Relaxed surfaces of Cs2BrNO3 (Pnma)

Miller indices refer to the conventional cell with roughly a = 11.1 Å, b = 9.5 Å, c = 6.6 Å. A slab's termination, or an adsorbate's site, needn't be the most stable one. Unless it was free, the lattice is the bulk crystal's, which may come from another functional.

A (001) slab (8 Br, 16 Cs, 8 N and 24 O atoms), relaxed in r2SCAN+rVV10:
56
Lattice="9.4736 0 0 0 11.1466 0 0 0 28.3327" pbc="T T F"
O 7.105 8.582 8.377
Br 2.368 10.007 8.705
O 6.016 4.408 8.975
O 8.195 4.408 8.975
Cs 0.216 7.128 9.188
Cs 4.521 7.128 9.188
N 7.105 9.476 9.246
Cs 0.113 1.469 9.373
Cs 4.623 1.469 9.373
N 7.105 3.998 9.422
O 6.018 9.926 9.687
O 8.193 9.926 9.687
Br 2.368 4.237 9.994
O 7.105 3.123 10.345
O 2.368 7.875 11.467
Br 7.105 6.851 11.68
O 1.28 1.23 12.191
O 3.457 1.23 12.191
Cs 4.947 4.093 12.502
Cs 9.264 4.093 12.502
N 2.368 7.107 12.461
Cs 4.884 9.615 12.538
Cs 9.326 9.615 12.538
N 2.368 1.629 12.665
O 1.281 6.733 12.956
O 3.456 6.733 12.956
Br 7.105 1.229 13.265
O 2.368 2.443 13.621
O 7.105 8.704 14.711
Br 2.368 9.918 15.068
O 6.017 4.414 15.376
O 8.193 4.414 15.376
N 7.105 9.518 15.667
Cs 0.148 1.532 15.795
Cs 4.589 1.532 15.795
Cs 0.21 7.053 15.831
Cs 4.527 7.053 15.831
N 7.105 4.04 15.872
O 6.016 9.917 16.142
O 8.194 9.917 16.142
Br 2.368 4.296 16.652
O 7.105 3.272 16.865
O 2.368 8.023 17.987
Br 7.105 6.91 18.339
O 1.281 1.22 18.646
O 3.456 1.22 18.646
N 2.368 7.149 18.911
Cs 4.85 9.678 18.96
Cs 9.36 9.678 18.96
N 2.368 1.67 19.087
Cs 4.953 4.019 19.144
Cs 9.257 4.019 19.144
O 1.279 6.739 19.358
O 3.458 6.739 19.358
Br 7.105 1.14 19.628
O 2.368 2.564 19.956

A (001) slab (8 Br, 16 Cs, 8 N and 24 O atoms), relaxed in r2SCAN+rVV10 with the first 22 atoms held:
56
Lattice="9.4736 0 0 0 11.1466 0 0 0 31.5846" pbc="T T F"
O 6.017 9.942 12.885
O 8.193 9.942 12.885
Br 2.368 4.323 13.339
O 7.105 3.169 13.639
O 2.368 7.977 14.694
Br 7.105 6.824 14.994
O 1.28 1.204 15.448
O 3.457 1.204 15.448
N 2.368 7.171 15.659
Cs 4.925 4.073 15.816
Cs 9.286 4.073 15.816
Cs 4.925 9.647 15.769
Cs 9.286 9.647 15.769
N 2.368 1.598 15.926
O 1.28 6.778 16.137
O 3.457 6.778 16.137
Br 7.105 1.25 16.591
O 2.368 2.404 16.891
O 7.105 8.743 17.946
Br 2.368 9.896 18.246
O 6.017 4.369 18.7
O 8.193 4.369 18.7
O 2.368 8.49 8.331
N 2.368 7.585 9.21
Cs 4.9 9.793 9.375
Cs 9.311 9.793 9.375
O 1.282 7.147 9.648
O 3.455 7.147 9.648
Br 7.105 1.223 10.047
O 7.105 8.782 11.406
Br 2.368 10.123 11.761
O 6.017 4.495 12.311
O 8.193 4.495 12.311
N 7.105 9.564 12.399
Cs 0.236 7.051 12.514
Cs 4.5 7.051 12.514
Cs 0.066 1.645 12.6
Cs 4.67 1.645 12.6
N 7.105 4.069 12.741
N 7.105 9.643 18.843
Cs 0.066 7.218 18.985
Cs 4.67 7.218 18.985
Cs 0.236 1.477 19.07
Cs 4.5 1.477 19.07
N 7.105 3.99 19.186
O 6.017 10.068 19.274
O 8.193 10.068 19.274
Br 2.368 4.55 19.823
O 7.105 3.209 20.179
Br 7.105 6.796 21.537
O 1.282 1.573 21.936
O 3.455 1.573 21.936
Cs 4.9 4.219 22.21
Cs 9.311 4.219 22.21
N 2.368 2.011 22.375
O 2.368 2.917 23.254

A (011) slab (8 Br, 16 Cs, 8 N and 24 O atoms), relaxed in r2SCAN+rVV10:
56
Lattice="11.1466 0 0 0 11.4913 0 0 0 25.7869" pbc="T T F"
Br 4.22 5.399 8.243
Br 1.354 11.145 8.243
Cs 1.608 3.076 8.83
Cs 6.967 3.306 8.76
Cs 3.965 8.822 8.83
Cs 9.753 9.052 8.76
O 8.554 0.562 9.272
O 4.552 1.55 9.304
O 8.166 6.307 9.272
O 1.021 7.296 9.304
O 9.817 2.245 9.813
O 6.903 7.991 9.813
N 9.428 1.07 10.014
N 7.292 6.815 10.014
N 4.077 1.052 10.336
N 1.496 6.797 10.336
O 1.196 5.627 10.69
O 4.377 11.373 10.69
O 9.901 0.399 10.964
O 3.271 1.712 11.05
O 6.819 6.145 10.964
O 2.303 7.458 11.05
Cs 4.091 4.803 11.729
Cs 1.482 10.549 11.729
Cs 9.647 4.699 11.751
Cs 7.073 10.444 11.751
Br 6.832 2.52 12.248
Br 9.888 8.266 12.248
Br 1.259 3.225 13.538
Br 4.314 8.971 13.538
Cs 4.074 1.047 14.036
Cs 1.499 6.793 14.036
Cs 9.665 0.943 14.058
Cs 7.055 6.688 14.058
O 8.844 4.034 14.737
O 7.876 9.779 14.737
O 4.327 5.346 14.823
O 1.246 11.092 14.823
O 6.77 0.118 15.097
O 9.95 5.864 15.097
N 9.65 4.694 15.451
N 7.07 10.439 15.451
N 3.855 4.676 15.773
N 1.719 10.422 15.773
O 4.244 3.5 15.974
O 1.329 9.246 15.974
O 10.126 4.195 16.483
O 2.981 5.184 16.515
O 6.594 9.941 16.483
O 2.593 10.929 16.515
Cs 1.394 2.439 17.027
Cs 7.181 2.669 16.957
Cs 4.179 8.185 17.027
Cs 9.539 8.415 16.957
Br 9.793 0.346 17.544
Br 6.927 6.092 17.544

A (111) slab (12 Br, 24 Cs, 12 N and 36 O atoms), relaxed in r2SCAN+rVV10:
84
Lattice="11.4913 0 0 3.6811 12.3692 0 0 0 30.4302" pbc="T T F"
O 10.661 12.289 8.17
O 8.692 1.224 8.433
O 3.19 1.524 8.488
Cs 6.019 2.881 8.492
N 8.123 0.132 8.632
Cs 13.801 9.016 8.868
Br 3.903 5.794 9.122
O 12.382 11.606 9.313
N 2.76 1.937 9.579
O 1.594 2.371 9.695
Cs 8.419 11.432 9.958
O 7.688 4.769 10.14
Cs 12.074 5.147 10.082
Br 10.001 8.175 10.275
Br 4.886 10.806 10.429
O 3.522 1.916 10.594
Cs 10.514 1.308 10.915
Cs 6.443 7.622 10.894
N 8.316 4.73 11.214
O 9.469 4.244 11.276
O 13.306 7.774 11.585
Br 6.937 1.444 11.698
Cs 4.725 4.185 12.337
O 7.791 5.196 12.264
N 2.57 7.032 12.257
Cs 11.98 10.519 12.25
O 3.751 7.356 12.489
O 2.12 5.938 12.691
O 7.359 9.658 13.031
O 8.999 11.076 13.077
Cs 2.601 0.428 13.213
N 8.506 9.972 13.421
O 14.709 11.761 13.381
Cs 10.509 6.526 13.465
Br 11.881 3.168 13.871
O 9.169 9.201 14.152
O 9.361 0.19 14.517
Cs 8.377 3.102 14.512
N 14.218 12.136 14.477
Cs 4.762 9.274 14.641
O 3.943 2.626 14.913
Br 6.093 5.961 15.197
Br 12.761 8.733 15.234
O 14.911 12.067 15.518
Cs 2.6 5.419 15.789
O 5.812 2.134 15.913
Cs 10.477 11.592 15.919
N 4.635 2.558 15.953
O 9.684 5.493 16.278
Br 6.973 11.526 16.559
O 4.144 2.932 17.049
N 10.347 4.721 17.01
Cs 8.344 8.167 16.965
Cs 1.08 1.897 17.217
O 9.854 3.617 17.353
O 11.494 5.035 17.399
O 5.242 8.755 17.739
O 3.611 7.338 17.941
Cs 14.129 10.509 18.093
Cs 6.873 4.175 18.18
N 4.792 7.661 18.173
O 11.062 9.497 18.166
Br 8.236 0.881 18.732
O 5.547 6.919 18.845
N 10.538 9.963 19.216
O 9.384 10.449 19.154
Cs 4.658 1.016 19.515
Cs 12.41 7.072 19.536
O 0.159 0.408 19.836
Br 2.476 3.887 20.001
Br 8.853 6.518 20.155
Cs 6.779 9.546 20.348
O 11.165 9.925 20.291
Cs 10.434 3.261 20.472
O 5.768 12.322 20.735
N 0.921 0.387 20.851
O 6.472 3.088 21.117
Br 3.459 8.899 21.308
Cs 5.052 5.677 21.562
N 7.049 2.193 21.798
O 0.491 0.8 21.943
Cs 12.835 11.813 21.939
O 6.481 1.101 21.997
O 8.192 2.404 22.26

A (010) slab (8 Br, 16 Cs, 8 N and 24 O atoms), relaxed in r2SCAN+rVV10 with the first 32 atoms held:
56
Lattice="6.5039 0 0 0 11.1466 0 0 0 35.7028" pbc="T T F"
Cs 1.603 1.5 12.927
Cs 1.649 7.073 12.927
Cs 4.855 4.073 13.302
Cs 4.901 9.647 13.302
O 1.97 4.369 14.395
O 1.282 9.942 14.395
Br 4.079 1.25 15.483
O 0.528 3.169 15.483
N 1.492 3.976 15.483
Br 5.677 6.824 15.483
O 2.724 8.743 15.483
N 1.76 9.549 15.483
O 1.97 4.369 16.571
O 1.282 9.942 16.571
Cs 4.855 4.073 17.664
Cs 4.901 9.647 17.664
Cs 1.603 1.5 18.039
Cs 1.649 7.073 18.039
O 5.222 1.204 19.131
O 4.534 6.778 19.131
N 4.744 1.598 20.22
O 3.779 2.404 20.22
Br 0.827 4.323 20.22
N 5.012 7.171 20.22
O 5.976 7.977 20.22
Br 2.425 9.896 20.22
O 5.222 1.204 21.308
O 4.534 6.778 21.308
Cs 1.603 1.5 22.4
Cs 1.649 7.073 22.4
Cs 4.855 4.073 22.776
Cs 4.901 9.647 22.776
Cs 3.7 4.176 9.028
Cs 6.055 9.749 9.028
O 4.9 1.378 9.36
O 4.855 6.951 9.36
N 4.863 1.381 10.607
Br 0.616 4.21 10.644
N 4.893 6.954 10.607
Br 2.636 9.783 10.644
O 4.035 2.108 11.209
O 5.72 7.681 11.209
O 5.652 0.661 11.266
O 4.104 6.235 11.266
O 2.4 4.912 24.437
O 0.852 10.485 24.437
O 0.783 3.466 24.494
O 2.468 9.039 24.494
Br 3.868 1.363 25.059
N 1.611 4.192 25.096
Br 5.888 6.937 25.059
N 1.641 9.766 25.096
O 1.648 4.196 26.343
O 1.603 9.769 26.343
Cs 0.448 1.397 26.675
Cs 2.804 6.971 26.675

A (101) slab (8 Br, 16 Cs, 8 N and 24 O atoms), relaxed in r2SCAN+rVV10 with the first 26 atoms held:
56
Lattice="9.4736 0 0 0 12.9053 0 0 0 29.8983" pbc="T T F"
N 7.105 12.412 12.624
Cs 4.925 5.965 12.809
Cs 9.286 5.965 12.809
O 2.368 3.981 12.896
O 6.017 12.511 13.235
O 8.193 12.511 13.235
Br 7.105 8.755 13.485
O 2.368 9.902 13.808
N 2.368 8.719 14.235
Cs 0.188 2.103 14.321
Cs 4.549 2.103 14.321
O 1.28 8.139 14.449
O 3.457 8.139 14.449
O 6.017 4.766 15.449
O 8.193 4.766 15.449
Cs 4.925 10.802 15.577
Cs 9.286 10.802 15.577
N 7.105 4.186 15.664
O 7.105 3.003 16.091
Br 2.368 4.151 16.413
O 1.28 0.394 16.663
O 3.457 0.394 16.663
O 7.105 8.924 17.002
Cs 0.188 6.941 17.089
Cs 4.549 6.941 17.089
N 2.368 0.493 17.274
O 2.368 0.509 8.453
N 2.368 12.217 8.834
O 1.281 11.628 9.033
O 3.456 11.628 9.033
Cs 4.859 1.306 9.983
Cs 9.352 1.306 9.983
Br 2.368 7.467 10.962
O 1.28 3.634 11.056
O 3.457 3.634 11.056
O 7.105 12.213 11.379
Cs 0.267 10.217 11.478
Cs 4.47 10.217 11.478
N 2.368 3.747 11.655
Br 7.105 3.172 12.063
Br 2.368 0.155 12.28
Br 7.105 12.75 17.618
Br 2.368 9.733 17.835
N 7.105 9.159 18.243
Cs 5.004 2.688 18.421
Cs 9.206 2.688 18.421
O 2.368 0.693 18.52
O 6.017 9.271 18.843
O 8.194 9.271 18.843
Br 7.105 5.438 18.937
Cs 0.122 11.599 19.915
Cs 4.615 11.599 19.915
O 6.018 1.278 20.865
O 8.193 1.278 20.865
N 7.105 0.689 21.064
O 7.105 12.396 21.445

A (100) slab (4 Br, 8 Cs, 4 N and 12 O atoms), relaxed in r2SCAN+rVV10:
28
Lattice="6.5039 0 0 0 9.4736 0 0 0 25.1178" pbc="T T F"
O 2.075 1.281 8.206
O 2.075 3.456 8.206
Br 0.769 7.105 8.335
Cs 4.856 0.125 8.491
N 1.554 2.368 8.527
Cs 4.856 4.612 8.491
O 0.477 2.368 9.197
O 3.796 7.105 10.134
Cs 1.595 4.898 11.039
N 4.742 7.105 10.965
Cs 1.595 9.312 11.039
Br 4.152 2.368 11.287
O 5.208 6.017 11.369
O 5.208 8.194 11.369
O 1.296 1.28 13.749
O 1.296 3.457 13.749
Br 2.352 7.105 13.831
Cs 4.909 0.161 14.078
Cs 4.909 4.576 14.078
N 1.762 2.368 14.153
O 2.708 2.368 14.983
O 6.027 7.105 15.921
Cs 1.648 4.862 16.627
N 4.95 7.105 16.591
Cs 1.648 9.349 16.627
Br 5.735 2.368 16.782
O 4.429 6.018 16.911
O 4.429 8.193 16.911

A (110) slab (8 Br, 16 Cs, 8 N and 24 O atoms), relaxed in r2SCAN+rVV10 with the first 20 atoms held:
56
Lattice="6.5039 0 0 0 14.6286 0 0 0 30.4264" pbc="T T F"
Br 5.677 6.733 12.599
Cs 4.855 3.225 12.718
O 1.97 4.158 13.359
O 5.222 0.089 13.458
Cs 1.603 1.021 14.099
Br 2.425 12.142 14.218
N 1.492 4.563 14.443
Cs 1.649 8.579 14.385
O 0.528 3.949 14.965
O 1.97 5.568 15.018
O 4.534 9.061 15.409
O 5.976 10.68 15.461
Cs 4.855 6.05 16.041
N 5.012 10.065 15.983
Br 4.079 2.487 16.208
Cs 4.901 13.607 16.328
O 1.282 14.54 16.969
O 4.534 10.471 17.067
Cs 1.649 11.403 17.708
Br 0.827 7.895 17.828
O 5.631 4.694 8.116
O 3.936 3.4 8.566
Cs 4.15 0.422 8.932
N 4.751 4.288 8.897
Br 4.42 11.406 9.05
Cs 4.993 7.852 9.209
O 1.653 7.911 9.603
O 4.668 4.803 10.058
Cs 1.499 4.893 10.309
Br 0.694 1.422 10.473
N 1.747 8.648 10.612
Cs 1.415 12.509 10.7
O 0.837 9.47 10.877
O 2.747 8.557 11.362
O 5.117 13.322 11.796
O 3.702 0.329 11.929
N 4.687 14.322 12.397
Cs 4.953 10.349 12.492
Cs 1.551 4.28 17.935
N 1.817 0.306 18.03
O 2.802 14.3 18.497
O 1.387 1.306 18.63
O 3.756 6.071 19.065
O 5.667 5.159 19.55
Cs 5.089 2.119 19.726
N 4.757 5.98 19.814
Br 5.81 13.206 19.954
Cs 5.005 9.735 20.117
O 1.835 9.825 20.369
O 4.851 6.717 20.824
Cs 1.511 6.777 21.218
Br 2.084 3.223 21.377
N 1.753 10.34 21.53
Cs 2.354 14.206 21.494
O 2.568 11.229 21.86
O 0.873 9.935 22.311

A (211) slab (12 Br, 24 Cs, 12 N and 36 O atoms), relaxed in r2SCAN+rVV10 with the first 38 atoms held:
84
Lattice="11.4913 0 0 -4.1291 15.4676 0 0 0 30.6447" pbc="T T F"
O 1.287 13.554 12.942
O 11.081 0.754 13.003
Br -1.708 10.094 12.998
Cs 2.619 1.794 13.226
Cs 6.274 9.501 13.254
Cs -3.041 13.401 13.527
Cs 4.743 5.641 13.555
O 7.773 6.681 13.778
O 1.946 9.348 13.839
Br 4.941 12.809 13.783
N 10.535 0.784 14.135
O 9.367 1.221 14.248
O 2.027 7.232 14.308
N 2.573 8.365 14.294
Br 0.356 4.162 14.732
O 3.741 8.494 14.727
O 11.161 0.367 15.136
Cs 8.338 3.929 15.334
Cs -1.003 7.495 15.339
Cs 0.555 11.69 15.306
Cs 2.705 15.256 15.311
O 4.011 3.35 15.509
O 7.302 10.691 15.918
Br -0.804 15.023 15.913
O -2.475 11.953 16.336
O 5.805 2.496 16.397
N 8.47 10.82 16.351
N 4.638 2.934 16.509
O -2.394 9.837 16.806
Br 6.102 6.376 16.862
O 3.27 12.504 16.867
Cs 2.593 5.784 17.118
Cs 6.3 13.544 17.09
Cs 1.062 1.923 17.419
Cs 4.769 9.684 17.391
O 4.092 2.963 17.642
Br 1.26 9.091 17.647
O 9.757 5.631 17.703
O 7.044 2.963 8.344
N 8.181 3.044 8.867
O 8.726 4.165 8.997
O 2.954 4.444 9.209
Br 2.009 13.773 9.25
O 8.761 2.01 9.275
Cs 4.841 1.444 9.544
Cs 6.006 5.612 9.451
N 2.761 4.311 10.426
O 1.645 4.563 10.945
Br 3.892 8.033 11.006
O 3.704 3.898 11.17
Cs 2.378 11.23 11.435
Cs 4.12 15.418 11.415
Cs 10.363 3.47 11.456
O 7.628 6.976 11.635
Cs 0.507 7.383 11.562
O -0.564 14.38 12.143
Br 6.897 3.217 12.156
O 5.279 0.199 12.469
O 9.445 6.151 12.506
N 0.618 14.527 12.513
N 8.277 6.603 12.627
N 2.766 12.582 18.018
N -1.066 4.658 18.132
O 1.599 13.034 18.139
O 9.893 3.518 18.176
Br 8.275 0.5 18.489
O 0.116 4.805 18.501
O 3.415 12.209 19.01
Cs -0.956 11.802 19.083
Cs 4.809 0.247 19.189
Cs 6.923 3.767 19.23
Cs 8.665 7.955 19.209
O 7.34 15.287 19.475
Br 7.152 11.152 19.639
O -2.093 14.622 19.7
N -3.21 14.874 20.219
Cs 10.331 2.274 21.101
Cs 5.037 13.573 21.193
O 6.411 1.707 21.37
Br 9.034 5.412 21.395
O -3.402 14.741 21.436
O 2.317 15.02 21.648
N 6.991 0.673 21.778
O 8.129 0.754 22.301

A (021) slab (12 Br, 24 Cs, 12 N and 36 O atoms), relaxed in r2SCAN+rVV10 with the first 36 atoms held:
84
Lattice="11.1466 0 0 0 16.0919 0 0 0 30.1123" pbc="T T F"
Br 1.25 3.354 12.655
O 2.404 11.643 12.831
O 1.204 9.836 12.862
O 4.369 5.7 13.017
O 6.778 10.392 13.267
O 9.942 6.256 13.422
O 8.743 4.449 13.452
Br 9.896 12.738 13.629
Cs 9.647 1.406 13.933
Cs 4.073 1.444 13.961
N 9.549 5.229 14.02
N 3.976 5.445 14.178
Cs 9.647 9.231 14.237
Cs 4.073 9.269 14.264
Br 4.323 14.029 14.569
O 3.169 6.225 14.746
O 4.369 4.418 14.776
O 1.204 0.282 14.931
O 9.942 4.975 15.181
O 6.778 0.839 15.336
O 7.977 15.124 15.367
Br 6.824 7.32 15.543
Cs 7.073 12.081 15.848
Cs 1.5 12.118 15.875
N 7.171 15.904 15.935
N 1.598 0.028 16.092
Cs 7.073 3.814 16.151
Cs 1.5 3.851 16.179
Br 1.25 8.612 16.484
O 2.404 0.808 16.66
O 1.204 15.093 16.69
O 4.369 10.957 16.845
O 6.778 15.649 17.096
O 8.743 9.707 17.281
O 9.942 11.514 17.251
Br 9.896 1.903 17.458
Cs 6.995 1.116 8.313
Br 1.332 14.186 8.919
O 4.231 0.672 9.217
O 9.762 0.83 9.312
Cs 1.456 1.54 9.709
O 5.385 15.013 9.765
O 8.671 15.115 9.8
N 4.489 15.853 10.033
Cs 9.73 12.211 10.09
N 9.529 15.984 10.103
Cs 4.037 12.186 10.242
Br 4.331 8.705 10.753
O 1.168 11.137 11.122
O 3.868 15.779 11.119
O 10.133 15.91 11.198
O 6.876 11.684 11.517
Br 6.825 2.089 11.609
O 8.071 9.872 11.601
Cs 6.981 6.535 11.966
Cs 1.612 6.829 12.12
N 7.236 10.647 12.126
N 1.582 10.868 12.264
Cs 7.037 14.712 12.425
Cs 1.454 14.556 12.455
Cs 4.109 6.637 17.687
Cs 9.693 6.793 17.657
N 9.564 10.481 17.848
N 3.911 10.702 17.986
Cs 9.535 14.52 17.992
Cs 4.165 14.814 18.146
Br 4.322 3.168 18.503
O 3.076 11.477 18.511
O 4.27 9.665 18.595
O 1.013 5.439 18.914
O 7.279 5.57 18.993
O 9.979 10.212 18.99
Br 6.815 12.644 19.36
Cs 7.109 9.163 19.87
N 1.618 5.366 20.009
Cs 1.416 9.138 20.023
N 6.658 5.496 20.079
O 2.475 6.235 20.312
O 5.762 6.337 20.347
Cs 9.69 3.717 20.404
O 1.385 4.427 20.8
O 6.915 4.586 20.895
Br 9.814 7.164 21.193
Cs 4.151 4.141 21.799

A (210) slab (12 Br, 24 Cs, 12 N and 36 O atoms), relaxed in r2SCAN+rVV10 with the first 32 atoms held:
84
Lattice="6.5039 0 0 0 21.9828 0 0 0 30.6073" pbc="T T F"
Cs 1.649 7.831 12.81
Cs 1.603 18.823 12.81
Cs 4.855 2.227 12.994
Cs 4.901 13.219 12.994
O 5.976 10.169 13.136
O 3.779 21.16 13.136
O 1.97 3.319 13.293
O 1.282 14.31 13.293
O 4.534 8.623 13.618
O 5.222 19.614 13.618
N 5.012 9.76 13.831
N 4.744 20.752 13.831
N 1.492 4.057 14.184
N 1.76 15.049 14.184
O 1.97 5.195 14.396
O 1.282 16.186 14.396
O 4.534 10.499 14.722
O 5.222 21.49 14.722
O 0.528 3.648 14.879
O 2.724 14.64 14.879
Cs 1.603 0.599 15.021
Cs 1.649 11.59 15.021
Cs 4.855 5.986 15.205
Cs 4.901 16.978 15.205
Br 0.827 8.316 16.286
Br 2.425 19.307 16.286
Br 4.079 2.675 16.533
Br 5.677 13.667 16.533
Cs 1.603 5.005 17.614
Cs 1.649 15.997 17.614
Cs 4.855 10.393 17.797
Cs 4.901 21.384 17.797
O 5.797 2.179 8.167
O 3.958 13.171 8.167
Cs 5.176 5.346 8.351
Cs 4.58 16.337 8.351
O 1.929 5.683 8.455
O 1.323 16.674 8.455
O 4.163 0.977 8.962
N 4.909 1.97 9.02
O 5.593 11.969 8.962
N 4.846 12.961 9.02
N 1.926 6.786 9.071
O 0.875 7.456 9.138
N 1.326 17.778 9.071
O 2.377 18.447 9.138
O 2.977 7.193 9.618
O 0.275 18.184 9.618
O 4.759 2.813 9.964
O 4.996 13.804 9.964
Cs 1.627 3.089 10.205
Cs 1.625 14.081 10.205
Cs 5.255 9.259 10.303
Cs 4.501 20.251 10.303
Br 0.787 0.022 11.534
Br 2.465 11.013 11.534
Br 5.728 5.535 11.776
Br 4.028 16.527 11.776
O 3.776 7.322 17.992
O 5.98 18.314 17.992
O 1.66 10.957 18.16
O 1.592 21.948 18.16
O 0.995 2.024 18.488
O 5.388 5.947 18.452
O 2.257 13.016 18.488
O 4.368 16.938 18.452
N 1.757 1.071 18.737
N 4.79 7.024 18.678
N 1.495 12.063 18.737
N 4.965 18.016 18.678
O 2.705 1.194 19.554
O 5.19 7.805 19.567
O 0.547 12.186 19.554
O 4.566 18.796 19.567
Cs 5.145 3.348 19.904
Cs 4.61 14.34 19.904
Cs 1.746 8.44 20.015
Cs 1.506 19.432 20.015
Br 2.034 4.865 21.143
Br 1.218 15.856 21.143
Br 5.83 0.22 21.524
Br 3.926 11.211 21.524
Cs 2.434 1.591 22.41
Cs 0.818 12.582 22.41
